Relaxed structures from a DFT study of Ru(EtCp)2 adsorbed on bare Co(0001)

They can include metastable forms and reference structures, such as a clean host or a free molecule. Learned potentials proposed many of the starting structures, and made any amorphous part.

A slab (C14Co112H18Ru, net moment 200 μB), relaxed in r2SCAN+rVV10 with the first 56 atoms held:
145
Lattice="13.0347 0 0 -6.5174 11.2884 0 0 0 30" pbc="T T F"
Co 3.724 0.537 5
Co 10.242 0.537 5
Co -0.466 1.344 5
Co 6.052 1.344 5
Co 1.862 2.15 5
Co 8.38 2.15 5
Co 4.19 2.957 5
Co 10.707 2.957 5
Co 0 3.763 5
Co 6.517 3.763 5
Co 2.328 4.569 5
Co 8.845 4.569 5
Co -1.862 5.375 5
Co 4.655 5.375 5
Co 0.466 6.182 5
Co 6.983 6.182 5
Co -3.724 6.988 5
Co 2.793 6.988 5
Co -1.397 7.794 5
Co 5.121 7.794 5
Co 0.931 8.601 5
Co 7.448 8.601 5
Co -3.259 9.407 5
Co 3.259 9.407 5
Co -0.931 10.213 5
Co 5.586 10.213 5
Co -5.121 11.02 5
Co 1.397 11.02 5
Co 5.121 0.269 7.001
Co 11.638 0.269 7.001
Co 0.931 1.075 7.001
Co 7.448 1.075 7.001
Co 3.259 1.881 7.001
Co 9.776 1.881 7.001
Co -0.931 2.688 7.001
Co 5.586 2.688 7.001
Co 1.397 3.494 7.001
Co 7.914 3.494 7.001
Co 3.724 4.3 7.001
Co 10.242 4.3 7.001
Co -0.466 5.107 7.001
Co 6.052 5.107 7.001
Co 1.862 5.913 7.001
Co 8.38 5.913 7.001
Co -2.328 6.719 7.001
Co 4.19 6.719 7.001
Co 0 7.526 7.001
Co 6.517 7.526 7.001
Co -4.19 8.332 7.001
Co 2.328 8.332 7.001
Co -1.862 9.138 7.001
Co 4.655 9.138 7.001
Co 0.466 9.945 7.001
Co 6.983 9.945 7.001
Co -3.724 10.751 7.001
Co 2.793 10.751 7.001
Co -5.115 11.02 9.047
Co 10.245 0.545 9.062
Co 3.727 0.559 9.066
Co -0.467 1.351 9.052
Co 6.061 1.351 9.054
Co 1.873 2.159 9.093
Co 8.389 2.158 9.064
Co 4.189 2.965 9.106
Co 10.713 2.965 9.062
Co 0.019 3.768 9.068
Co 6.528 3.771 9.056
Co 2.339 4.574 9.095
Co 8.855 4.577 9.064
Co -1.855 5.382 9.062
Co 4.654 5.37 9.07
Co 0.467 6.19 9.054
Co 6.991 6.189 9.059
Co -3.717 6.994 9.065
Co 2.801 7 9.05
Co -1.392 7.801 9.065
Co 5.131 7.802 9.057
Co 0.937 8.609 9.065
Co 7.456 8.604 9.065
Co -3.25 9.41 9.056
Co 3.267 9.416 9.063
Co -0.925 10.218 9.057
Co 5.592 10.218 9.063
Co 1.403 11.025 9.062
Co 5.13 0.267 10.966
Co 11.631 0.266 10.985
Co 0.897 1.042 10.953
Co 7.463 1.074 10.984
Co 9.78 1.884 10.993
Co -0.929 2.692 10.982
Co 5.63 2.687 10.976
Co 1.402 3.501 11.047
Co 7.931 3.501 10.988
Co 10.253 4.305 10.992
Co -0.463 5.113 10.984
Co 6.062 5.115 10.976
Co 8.389 5.917 10.991
Co 1.849 5.963 10.962
Co -2.324 6.725 10.992
Co 4.197 6.734 10.967
Co -0.003 7.537 10.989
Co 6.52 7.524 10.991
Co -4.187 8.33 10.991
Co 2.332 8.346 10.988
Co -1.86 9.144 10.991
Co 4.658 9.143 10.991
Co 0.471 9.949 10.991
Co 6.984 9.936 10.986
Co -3.722 10.739 10.962
Co 2.796 10.755 10.992
Co 3.261 1.869 11.065
Co 3.734 4.314 11.074
H 1.505 3.496 12.913
C 2.598 3.241 12.962
H 2.494 1 13.338
C 3.067 1.915 13.396
C 3.584 4.202 13.479
H 3.483 5.278 13.46
H 5.949 0.771 13.704
H 0.129 1.551 13.864
H -2.522 10.55 13.92
C 4.331 2.067 14.068
C 4.636 3.461 14.108
H 11.9 0.483 14.464
C 5.22 0.953 14.511
H 5.536 3.891 14.522
C -0.537 1.361 14.711
H -1.218 2.212 14.79
C -2.032 10.943 14.815
Ru 2.754 3.117 15.174
H -1.335 10.179 15.16
H 5.802 1.286 15.375
H 0.048 4.096 15.621
H -2.794 11.092 15.584
H 0.878 0.246 15.9
C 0.256 1.142 15.995
C 0.891 3.683 16.155
C 1.136 2.289 16.383
C 1.965 4.435 16.72
H 2.066 5.51 16.7
H -0.438 0.944 16.821
C 2.373 2.195 17.1
C 2.886 3.514 17.304
H 2.836 1.277 17.43
H 3.804 3.769 17.811

A slab (C14Co112H18Ru, net moment 200 μB), relaxed in r2SCAN+rVV10 with the first 56 atoms held:
145
Lattice="13.0347 0 0 -6.5174 11.2884 0 0 0 30" pbc="T T F"
Co 3.724 0.537 5
Co 10.242 0.537 5
Co -0.466 1.344 5
Co 6.052 1.344 5
Co 1.862 2.15 5
Co 8.38 2.15 5
Co 4.19 2.957 5
Co 10.707 2.957 5
Co 0 3.763 5
Co 6.517 3.763 5
Co 2.328 4.569 5
Co 8.845 4.569 5
Co -1.862 5.375 5
Co 4.655 5.375 5
Co 0.466 6.182 5
Co 6.983 6.182 5
Co -3.724 6.988 5
Co 2.793 6.988 5
Co -1.397 7.794 5
Co 5.121 7.794 5
Co 0.931 8.601 5
Co 7.448 8.601 5
Co -3.259 9.407 5
Co 3.259 9.407 5
Co -0.931 10.213 5
Co 5.586 10.213 5
Co -5.121 11.02 5
Co 1.397 11.02 5
Co 5.121 0.269 7.001
Co 11.638 0.269 7.001
Co 0.931 1.075 7.001
Co 7.448 1.075 7.001
Co 3.259 1.881 7.001
Co 9.776 1.881 7.001
Co -0.931 2.688 7.001
Co 5.586 2.688 7.001
Co 1.397 3.494 7.001
Co 7.914 3.494 7.001
Co 3.724 4.3 7.001
Co 10.242 4.3 7.001
Co -0.466 5.107 7.001
Co 6.052 5.107 7.001
Co 1.862 5.913 7.001
Co 8.38 5.913 7.001
Co -2.328 6.719 7.001
Co 4.19 6.719 7.001
Co 0 7.526 7.001
Co 6.517 7.526 7.001
Co -4.19 8.332 7.001
Co 2.328 8.332 7.001
Co -1.862 9.138 7.001
Co 4.655 9.138 7.001
Co 0.466 9.945 7.001
Co 6.983 9.945 7.001
Co -3.724 10.751 7.001
Co 2.793 10.751 7.001
Co 6.059 1.356 9.05
Co -1.857 5.376 9.048
Co 3.726 0.546 9.054
Co 10.25 0.545 9.059
Co -0.458 1.349 9.065
Co 1.867 2.157 9.064
Co 8.39 2.158 9.057
Co 4.195 2.965 9.064
Co 10.715 2.96 9.065
Co 0.008 3.766 9.056
Co 6.525 3.772 9.063
Co 2.334 4.574 9.058
Co 8.85 4.575 9.063
Co 4.662 5.38 9.061
Co 0.469 6.203 9.067
Co 6.986 6.189 9.063
Co -3.725 6.996 9.053
Co 2.802 6.995 9.056
Co -1.386 7.803 9.092
Co 5.131 7.802 9.064
Co 0.931 8.608 9.106
Co 7.455 8.61 9.063
Co -3.24 9.412 9.069
Co 3.269 9.414 9.056
Co -0.92 10.218 9.094
Co 5.597 10.222 9.064
Co -5.114 11.026 9.062
Co 1.395 11.014 9.068
Co 5.108 0.318 10.962
Co 11.648 0.272 10.991
Co 0.935 1.08 10.992
Co 7.456 1.091 10.965
Co 3.256 1.893 10.989
Co 9.779 1.881 10.991
Co -0.928 2.686 10.991
Co 5.591 2.702 10.988
Co 1.399 3.499 10.989
Co 7.917 3.5 10.991
Co 3.731 4.304 10.99
Co 10.242 4.293 10.986
Co -0.464 5.095 10.963
Co 6.055 5.111 10.992
Co 1.872 5.909 10.97
Co 8.373 5.911 10.986
Co -2.362 6.687 10.955
Co 4.206 6.719 10.983
Co 6.523 7.529 10.994
Co -4.188 8.336 10.984
Co 2.372 8.332 10.978
Co -1.856 9.145 11.046
Co 4.673 9.145 10.988
Co 6.995 9.949 10.993
Co -3.721 10.757 10.984
Co 2.806 10.762 10.973
Co -0.002 7.512 11.062
Co 0.476 9.96 11.067
H -1.715 9.144 12.946
C -0.631 8.877 12.987
H -0.736 6.635 13.372
C -0.157 7.548 13.4
C 0.389 9.829 13.445
H 0.294 10.906 13.435
H 2.367 6.048 13.484
H -3.071 7.306 13.951
C 1.144 7.687 14.001
C 1.469 9.078 14.016
C 2.014 6.544 14.406
H 2.39 9.506 14.381
H 8.636 6.348 14.599
H 3.888 7.596 14.669
C -3.724 7.176 14.82
H 1.406 5.798 14.925
H -4.33 8.08 14.912
C 3.221 6.945 15.239
Ru -0.355 8.758 15.187
H 3.793 6.065 15.531
H -2.974 9.87 15.812
H -2.357 5.964 15.966
C -2.913 6.898 16.081
H 2.916 7.475 16.145
C -2.128 9.394 16.285
C -1.951 7.982 16.456
C -0.986 10.067 16.814
H -0.825 11.134 16.821
H -3.598 6.741 16.924
C -0.684 7.796 17.1
C -0.088 9.078 17.316
H -0.255 6.842 17.369
H 0.869 9.265 17.779

A slab (C14Co112H18Ru, net moment 200.4 μB), relaxed in r2SCAN+rVV10 with the first 56 atoms held:
145
Lattice="13.0347 0 0 -6.5174 11.2884 0 0 0 30" pbc="T T F"
Co 3.724 0.537 5
Co 10.242 0.537 5
Co -0.466 1.344 5
Co 6.052 1.344 5
Co 1.862 2.15 5
Co 8.38 2.15 5
Co 4.19 2.957 5
Co 10.707 2.957 5
Co 0 3.763 5
Co 6.517 3.763 5
Co 2.328 4.569 5
Co 8.845 4.569 5
Co -1.862 5.375 5
Co 4.655 5.375 5
Co 0.466 6.182 5
Co 6.983 6.182 5
Co -3.724 6.988 5
Co 2.793 6.988 5
Co -1.397 7.794 5
Co 5.121 7.794 5
Co 0.931 8.601 5
Co 7.448 8.601 5
Co -3.259 9.407 5
Co 3.259 9.407 5
Co -0.931 10.213 5
Co 5.586 10.213 5
Co -5.121 11.02 5
Co 1.397 11.02 5
Co 5.121 0.269 7.001
Co 11.638 0.269 7.001
Co 0.931 1.075 7.001
Co 7.448 1.075 7.001
Co 3.259 1.881 7.001
Co 9.776 1.881 7.001
Co -0.931 2.688 7.001
Co 5.586 2.688 7.001
Co 1.397 3.494 7.001
Co 7.914 3.494 7.001
Co 3.724 4.3 7.001
Co 10.242 4.3 7.001
Co -0.466 5.107 7.001
Co 6.052 5.107 7.001
Co 1.862 5.913 7.001
Co 8.38 5.913 7.001
Co -2.328 6.719 7.001
Co 4.19 6.719 7.001
Co 0 7.526 7.001
Co 6.517 7.526 7.001
Co -4.19 8.332 7.001
Co 2.328 8.332 7.001
Co -1.862 9.138 7.001
Co 4.655 9.138 7.001
Co 0.466 9.945 7.001
Co 6.983 9.945 7.001
Co -3.724 10.751 7.001
Co 2.793 10.751 7.001
Co 6.056 1.353 9.048
Co 8.385 2.156 9.049
Co 8.86 4.577 9.043
Co -3.713 6.997 9.046
Co 0.938 8.609 9.047
Co 10.254 0.542 9.059
Co 3.727 0.55 9.058
Co -0.457 1.34 9.056
Co 1.862 2.163 9.053
Co 4.182 2.98 9.052
Co 10.712 2.958 9.056
Co 0.004 3.767 9.054
Co 6.517 3.787 9.064
Co 2.333 4.605 9.117
Co -1.838 5.379 9.06
Co 4.669 5.381 9.117
Co 0.483 6.187 9.133
Co 6.981 6.18 9.075
Co 2.797 6.969 9.122
Co -1.379 7.801 9.053
Co 5.115 7.79 9.063
Co 7.455 8.605 9.052
Co -3.252 9.417 9.056
Co 3.26 9.406 9.052
Co -0.928 10.226 9.056
Co 5.594 10.212 9.058
Co -5.112 11.024 9.062
Co 1.406 11.033 9.053
Co 5.579 2.672 10.938
Co 5.119 0.278 10.987
Co 11.643 0.261 10.99
Co 0.935 1.068 10.984
Co 7.455 1.088 10.983
Co 3.262 1.883 10.972
Co 9.78 1.881 10.985
Co -0.942 2.653 10.967
Co 1.405 3.477 10.973
Co 7.929 3.485 10.95
Co 10.244 4.297 10.973
Co -0.46 5.043 11.034
Co 8.406 5.921 10.955
Co -2.314 6.72 10.956
Co 0.011 7.594 11.019
Co 6.528 7.551 10.964
Co -4.173 8.341 10.974
Co 2.341 8.344 10.975
Co 4.66 9.143 10.975
Co -1.862 9.156 10.973
Co 6.99 9.948 10.984
Co 0.468 9.989 10.959
Co -3.721 10.756 10.99
Co 2.803 10.765 10.974
Co 3.701 4.293 11.066
Co 6.063 5.109 11.078
Co 4.199 6.745 11.104
Co 1.866 5.916 11.326
H 6.783 4.833 12.758
C 0.791 6.906 12.842
H -0.154 7.539 12.802
H -0.39 5.027 12.918
C 0.644 5.463 12.901
H 6.53 7.838 13.268
H 1.812 9.365 13.345
C 5.91 4.986 13.433
Ru 3.731 5.566 13.401
H 5.031 2.915 13.549
H 8.507 6.382 13.813
C 1.783 7.306 13.835
C 5.087 3.92 13.942
C 1.609 4.987 13.912
H 4.149 8.826 14.025
C 2.01 8.728 14.22
H 1.537 3.997 14.343
C 5.799 6.118 14.304
C 6.617 7.362 14.258
C 8.093 7.083 14.544
H -4.364 8.006 14.472
C 2.093 6.152 14.608
C 3.386 9.057 14.774
H 6.22 8.086 14.973
H 1.236 8.997 14.955
H 3.458 10.118 15.019
C 4.459 4.404 15.119
C 4.892 5.746 15.327
H 8.23 6.657 15.54
H 2.4 6.189 15.644
H 3.764 3.854 15.735
H 3.606 8.485 15.678
H 4.593 6.391 16.14

A slab (C14Co112H18Ru, net moment 200 μB), relaxed in r2SCAN+rVV10 with the first 56 atoms held:
145
Lattice="13.0347 0 0 -6.5174 11.2884 0 0 0 30" pbc="T T F"
Co 3.724 0.537 5
Co 10.242 0.537 5
Co -0.466 1.344 5
Co 6.052 1.344 5
Co 1.862 2.15 5
Co 8.38 2.15 5
Co 4.19 2.957 5
Co 10.707 2.957 5
Co 0 3.763 5
Co 6.517 3.763 5
Co 2.328 4.569 5
Co 8.845 4.569 5
Co -1.862 5.375 5
Co 4.655 5.375 5
Co 0.466 6.182 5
Co 6.983 6.182 5
Co -3.724 6.988 5
Co 2.793 6.988 5
Co -1.397 7.794 5
Co 5.121 7.794 5
Co 0.931 8.601 5
Co 7.448 8.601 5
Co -3.259 9.407 5
Co 3.259 9.407 5
Co -0.931 10.213 5
Co 5.586 10.213 5
Co -5.121 11.02 5
Co 1.397 11.02 5
Co 5.121 0.269 7.001
Co 11.638 0.269 7.001
Co 0.931 1.075 7.001
Co 7.448 1.075 7.001
Co 3.259 1.881 7.001
Co 9.776 1.881 7.001
Co -0.931 2.688 7.001
Co 5.586 2.688 7.001
Co 1.397 3.494 7.001
Co 7.914 3.494 7.001
Co 3.724 4.3 7.001
Co 10.242 4.3 7.001
Co -0.466 5.107 7.001
Co 6.052 5.107 7.001
Co 1.862 5.913 7.001
Co 8.38 5.913 7.001
Co -2.328 6.719 7.001
Co 4.19 6.719 7.001
Co 0 7.526 7.001
Co 6.517 7.526 7.001
Co -4.19 8.332 7.001
Co 2.328 8.332 7.001
Co -1.862 9.138 7.001
Co 4.655 9.138 7.001
Co 0.466 9.945 7.001
Co 6.983 9.945 7.001
Co -3.724 10.751 7.001
Co 2.793 10.751 7.001
Co 0.932 8.606 9.049
Co -5.107 11.029 9.049
Co 3.735 0.546 9.065
Co 10.253 0.538 9.107
Co -0.47 1.339 9.075
Co 6.059 1.351 9.06
Co 1.871 2.157 9.057
Co 8.385 2.158 9.056
Co 4.198 2.963 9.065
Co 10.715 2.964 9.058
Co 0.008 3.766 9.059
Co 6.522 3.77 9.065
Co 2.336 4.572 9.063
Co 8.85 4.576 9.063
Co -1.854 5.383 9.059
Co 4.663 5.381 9.062
Co 0.472 6.186 9.062
Co 6.989 6.186 9.061
Co -3.715 6.991 9.061
Co 2.802 6.988 9.053
Co -1.392 7.801 9.062
Co 5.123 7.812 9.067
Co 7.458 8.6 9.051
Co -3.249 9.414 9.063
Co 3.265 9.418 9.093
Co -0.926 10.223 9.057
Co 5.59 10.223 9.092
Co 1.42 11.025 9.07
Co 5.131 0.274 10.992
Co 0.949 1.081 10.971
Co 7.448 1.08 10.977
Co 3.269 1.885 10.991
Co 9.767 1.918 10.977
Co -0.924 2.692 10.982
Co 5.589 2.695 10.992
Co 1.402 3.493 10.985
Co 7.91 3.505 10.989
Co 3.728 4.301 10.992
Co 10.242 4.315 10.98
Co -0.46 5.113 10.981
Co 6.052 5.114 10.992
Co 1.864 5.904 10.987
Co 8.384 5.917 10.99
Co -2.323 6.721 10.989
Co 4.192 6.718 10.982
Co -0.005 7.525 10.986
Co 6.523 7.526 10.979
Co -4.174 8.329 10.983
Co 2.299 8.295 10.957
Co -1.858 9.14 10.992
Co 4.656 9.138 11.044
Co 0.459 9.945 10.966
Co 7.038 9.935 10.953
Co -3.707 10.757 10.988
Co 11.655 0.267 11.08
Co 2.79 10.757 11.072
H 4.593 9.117 12.83
C 4.287 10.214 12.924
H 2.063 9.955 13.36
H -0.774 3.113 13.464
C 2.964 10.538 13.491
H 6.3 11.138 13.459
C 5.222 11.164 13.552
H 7.007 8.64 13.749
H 10.607 3.485 13.96
C 9.626 0.394 14.333
C -1.435 3.221 14.333
H -4.508 7.978 14.345
C 11.001 0.775 14.39
H 7.05 7.028 14.46
C 7.456 8.039 14.546
H 8.816 0.897 14.841
H -1.055 4.056 14.925
H 4.735 7.138 15.126
Ru 4.275 10.017 15.137
C 11.566 1.932 15.151
H -0.457 1.678 15.48
C 4.653 7.972 15.808
C 7.184 8.653 15.913
H -5.369 9.632 15.986
H 10.966 2.079 16.054
C 5.732 8.811 16.239
H 2.46 8.02 16.25
C 3.442 8.443 16.397
H 7.645 8.03 16.69
C 5.168 9.806 17.102
C 3.759 9.581 17.199
H 5.721 10.592 17.594
H 3.059 10.167 17.774

A slab (C14Co112H18Ru, net moment 199.9 μB), relaxed in r2SCAN+rVV10 with the first 56 atoms held:
145
Lattice="13.0347 0 0 -6.5174 11.2884 0 0 0 30" pbc="T T F"
Co 3.724 0.537 5
Co 10.242 0.537 5
Co -0.466 1.344 5
Co 6.052 1.344 5
Co 1.862 2.15 5
Co 8.38 2.15 5
Co 4.19 2.957 5
Co 10.707 2.957 5
Co 0 3.763 5
Co 6.517 3.763 5
Co 2.328 4.569 5
Co 8.845 4.569 5
Co -1.862 5.375 5
Co 4.655 5.375 5
Co 0.466 6.182 5
Co 6.983 6.182 5
Co -3.724 6.988 5
Co 2.793 6.988 5
Co -1.397 7.794 5
Co 5.121 7.794 5
Co 0.931 8.601 5
Co 7.448 8.601 5
Co -3.259 9.407 5
Co 3.259 9.407 5
Co -0.931 10.213 5
Co 5.586 10.213 5
Co -5.121 11.02 5
Co 1.397 11.02 5
Co 5.121 0.269 7.001
Co 11.638 0.269 7.001
Co 0.931 1.075 7.001
Co 7.448 1.075 7.001
Co 3.259 1.881 7.001
Co 9.776 1.881 7.001
Co -0.931 2.688 7.001
Co 5.586 2.688 7.001
Co 1.397 3.494 7.001
Co 7.914 3.494 7.001
Co 3.724 4.3 7.001
Co 10.242 4.3 7.001
Co -0.466 5.107 7.001
Co 6.052 5.107 7.001
Co 1.862 5.913 7.001
Co 8.38 5.913 7.001
Co -2.328 6.719 7.001
Co 4.19 6.719 7.001
Co 0 7.526 7.001
Co 6.517 7.526 7.001
Co -4.19 8.332 7.001
Co 2.328 8.332 7.001
Co -1.862 9.138 7.001
Co 4.655 9.138 7.001
Co 0.466 9.945 7.001
Co 6.983 9.945 7.001
Co -3.724 10.751 7.001
Co 2.793 10.751 7.001
Co 3.731 0.547 9.061
Co 10.249 0.544 9.064
Co -0.459 1.351 9.064
Co 6.061 1.353 9.061
Co 1.869 2.158 9.063
Co 8.387 2.157 9.064
Co 4.197 2.965 9.064
Co 10.714 2.962 9.061
Co 0.007 3.769 9.061
Co 6.524 3.77 9.064
Co 2.335 4.576 9.064
Co 8.851 4.574 9.06
Co -1.857 5.387 9.069
Co 4.662 5.383 9.064
Co 0.474 6.189 9.06
Co 6.989 6.188 9.06
Co -3.713 6.993 9.068
Co 2.801 6.995 9.063
Co -1.393 7.799 9.073
Co 5.127 7.801 9.063
Co 0.939 8.608 9.06
Co 7.454 8.608 9.06
Co -3.251 9.415 9.062
Co 3.266 9.415 9.063
Co -0.924 10.219 9.062
Co 5.593 10.221 9.064
Co -5.115 11.027 9.062
Co 1.404 11.027 9.064
Co 5.131 0.281 10.979
Co 11.64 0.273 10.99
Co 0.932 1.081 10.987
Co 7.456 1.082 10.99
Co 3.264 1.89 10.988
Co 9.78 1.883 10.991
Co -0.928 2.69 10.989
Co 5.592 2.695 10.989
Co 1.402 3.497 10.989
Co 7.918 3.497 10.989
Co 3.729 4.306 10.991
Co 10.244 4.294 10.978
Co -0.457 5.103 10.98
Co 6.053 5.109 10.991
Co 1.869 5.915 10.988
Co 8.374 5.91 10.98
Co -2.326 6.72 11.017
Co 4.193 6.723 10.99
Co 0.014 7.529 10.98
Co 6.518 7.527 10.984
Co -4.194 8.335 10.975
Co 2.336 8.337 10.986
Co -1.856 9.149 10.991
Co 4.657 9.142 10.989
Co 6.982 9.949 10.987
Co 0.473 9.954 10.984
Co -3.721 10.762 10.979
Co 2.799 10.756 10.991
H -2.602 7 13.202
H -3.537 10.345 13.292
H -0.01 8.213 13.352
H -1.647 5.611 13.718
H 7.148 9.75 13.732
H 5.155 0.595 13.772
H 8.171 8.32 13.89
H 8.931 5.321 14.145
C -2.257 6.442 14.099
C -3.162 10.636 14.268
C -0.297 8.13 14.395
C 7.437 8.942 14.413
C 4.507 0.154 14.519
H 6.55 8.332 14.593
C 9.568 5.885 14.831
C -1.385 7.35 14.903
H 8.97 6.686 15.268
H 1.223 9.417 15.415
Ru -1.692 9.477 15.411
C 0.365 8.766 15.487
C -3.751 10.264 15.516
H 9.874 5.21 15.633
C -5.028 9.505 15.709
C 4.637 0.291 15.934
H -5.767 10.179 16.159
C -1.39 7.516 16.325
H 5.408 0.843 16.449
H -4.871 8.704 16.437
C -2.945 10.849 16.545
C -0.314 8.386 16.684
H -2.085 7.056 17.011
H -3.125 10.759 17.607
H -0.061 8.7 17.685

The free adsorbate (C14H18Ru), relaxed in r2SCAN+rVV10:
33
C14H18Ru
Ru 0.213 0.999 0.068
C 2.134 1.305 -0.908
C 1.751 -0.067 -1.062
C 2.549 -1.251 -0.615
C 1.715 -2.489 -0.315
C 0.522 -0.08 -1.8
C 0.152 1.27 -2.091
C 1.153 2.127 -1.541
H 3.021 1.651 -0.4
H 3.284 -1.491 -1.394
H 3.127 -0.967 0.269
H 0.967 -2.268 0.449
H 2.343 -3.306 0.041
H 1.189 -2.84 -1.204
H -0.029 -0.96 -2.093
H -0.724 1.585 -2.636
H 1.164 3.205 -1.594
C -1.691 1.473 1.015
C -1.362 0.107 1.295
C -2.184 -1.102 0.978
C -3.038 -0.963 -0.276
C -0.13 0.113 2.027
C 0.296 1.466 2.193
C -0.672 2.309 1.566
H -2.561 1.816 0.477
H -1.516 -1.963 0.879
H -2.834 -1.32 1.835
H -2.414 -0.718 -1.137
H -3.78 -0.171 -0.166
H -3.575 -1.889 -0.487
H 0.38 -0.762 2.402
H 1.187 1.795 2.705
H -0.64 3.386 1.518

A slab (C14Co112H18Ru, net moment 186.1 μB), relaxed in rev-vdW-DF2 with the first 56 atoms held:
145
Lattice="13.0856 0 0 -6.5428 11.3324 0 0 0 30.117" pbc="T T F"
Co 3.738 0.539 5.019
Co 10.282 0.539 5.019
Co -0.468 1.349 5.019
Co 6.076 1.349 5.019
Co 1.869 2.158 5.019
Co 8.413 2.158 5.019
Co 4.206 2.969 5.019
Co 10.749 2.969 5.019
Co 0 3.778 5.019
Co 6.542 3.778 5.019
Co 2.337 4.587 5.019
Co 8.879 4.587 5.019
Co -1.869 5.396 5.019
Co 4.673 5.396 5.019
Co 0.468 6.206 5.019
Co 7.01 6.206 5.019
Co -3.739 7.015 5.019
Co 2.804 7.015 5.019
Co -1.402 7.824 5.019
Co 5.141 7.824 5.019
Co 0.935 8.634 5.019
Co 7.477 8.634 5.019
Co -3.272 9.444 5.019
Co 3.272 9.444 5.019
Co -0.935 10.253 5.019
Co 5.608 10.253 5.019
Co -5.141 11.063 5.019
Co 1.402 11.063 5.019
Co 5.141 0.27 7.028
Co 11.683 0.27 7.028
Co 0.935 1.079 7.028
Co 7.477 1.079 7.028
Co 3.272 1.888 7.028
Co 9.814 1.888 7.028
Co -0.935 2.698 7.028
Co 5.608 2.698 7.028
Co 1.402 3.508 7.028
Co 7.945 3.508 7.028
Co 3.738 4.317 7.028
Co 10.282 4.317 7.028
Co -0.468 5.127 7.028
Co 6.076 5.127 7.028
Co 1.869 5.936 7.028
Co 8.413 5.936 7.028
Co -2.337 6.745 7.028
Co 4.206 6.745 7.028
Co 0 7.555 7.028
Co 6.542 7.555 7.028
Co -4.206 8.364 7.028
Co 2.337 8.364 7.028
Co -1.869 9.174 7.028
Co 4.673 9.174 7.028
Co 0.468 9.984 7.028
Co 7.01 9.984 7.028
Co -3.739 10.793 7.028
Co 2.804 10.793 7.028
Co 10.286 0.541 9.075
Co 3.742 0.555 9.079
Co -0.467 1.351 9.065
Co 6.084 1.35 9.069
Co 1.881 2.162 9.089
Co 8.421 2.16 9.075
Co 4.203 2.97 9.104
Co 10.757 2.971 9.076
Co 0.019 3.777 9.081
Co 6.551 3.779 9.07
Co 2.348 4.585 9.092
Co 8.887 4.589 9.076
Co -1.862 5.396 9.076
Co 4.672 5.385 9.082
Co 0.469 6.208 9.067
Co 7.017 6.207 9.074
Co -3.731 7.015 9.076
Co 2.812 7.021 9.064
Co -1.397 7.825 9.075
Co 5.15 7.825 9.072
Co 0.941 8.636 9.074
Co 7.485 8.633 9.076
Co -3.263 9.443 9.071
Co 3.279 9.447 9.075
Co -0.93 10.252 9.071
Co 5.614 10.252 9.074
Co -5.135 11.058 9.062
Co 1.408 11.062 9.075
Co 5.159 0.261 11
Co 11.68 0.267 11.016
Co 0.908 1.05 10.979
Co 7.492 1.076 11.017
Co 9.819 1.891 11.023
Co -0.936 2.697 11.014
Co 5.647 2.697 11
Co 7.961 3.511 11.018
Co 10.29 4.32 11.023
Co -0.466 5.136 11.018
Co 6.095 5.135 11.008
Co 8.422 5.938 11.022
Co 1.858 5.978 10.986
Co -2.332 6.748 11.022
Co 4.215 6.766 11
Co -0.001 7.564 11.019
Co 6.55 7.556 11.022
Co -4.2 8.361 11.022
Co 2.344 8.376 11.019
Co -1.864 9.175 11.02
Co 4.68 9.179 11.023
Co 0.476 9.984 11.021
Co 7.014 9.976 11.018
Co -3.737 10.774 10.997
Co 2.809 10.796 11.023
Co 3.276 1.867 11.079
Co 1.404 3.512 11.056
Co 3.755 4.335 11.082
C 2.596 3.266 12.913
H 1.485 3.517 12.9
H 2.493 1.02 13.349
C 3.076 1.94 13.372
C 3.588 4.242 13.42
H 3.468 5.325 13.417
H 5.959 0.797 13.71
H 0.106 1.43 13.964
H -2.548 10.619 14
C 4.339 2.109 14.058
C 4.64 3.511 14.075
C 5.234 1.004 14.526
H 5.544 3.954 14.488
H 12.015 0.31 14.678
C -0.507 1.236 14.86
H 11.849 2.056 14.943
C -2.037 11.042 14.88
Ru 2.757 3.179 15.141
H -1.325 10.283 15.233
H 5.832 1.366 15.379
H -0.009 4.041 15.59
H -2.788 11.208 15.667
H 1.029 0.239 16.022
C 0.361 1.112 16.112
C 0.871 3.695 16.129
C 1.193 2.323 16.419
C 1.915 4.532 16.641
H 1.957 5.616 16.57
H -0.286 0.909 16.986
C 2.45 2.329 17.119
C 2.896 3.686 17.254
H 2.969 1.447 17.49
H 3.811 4.016 17.738
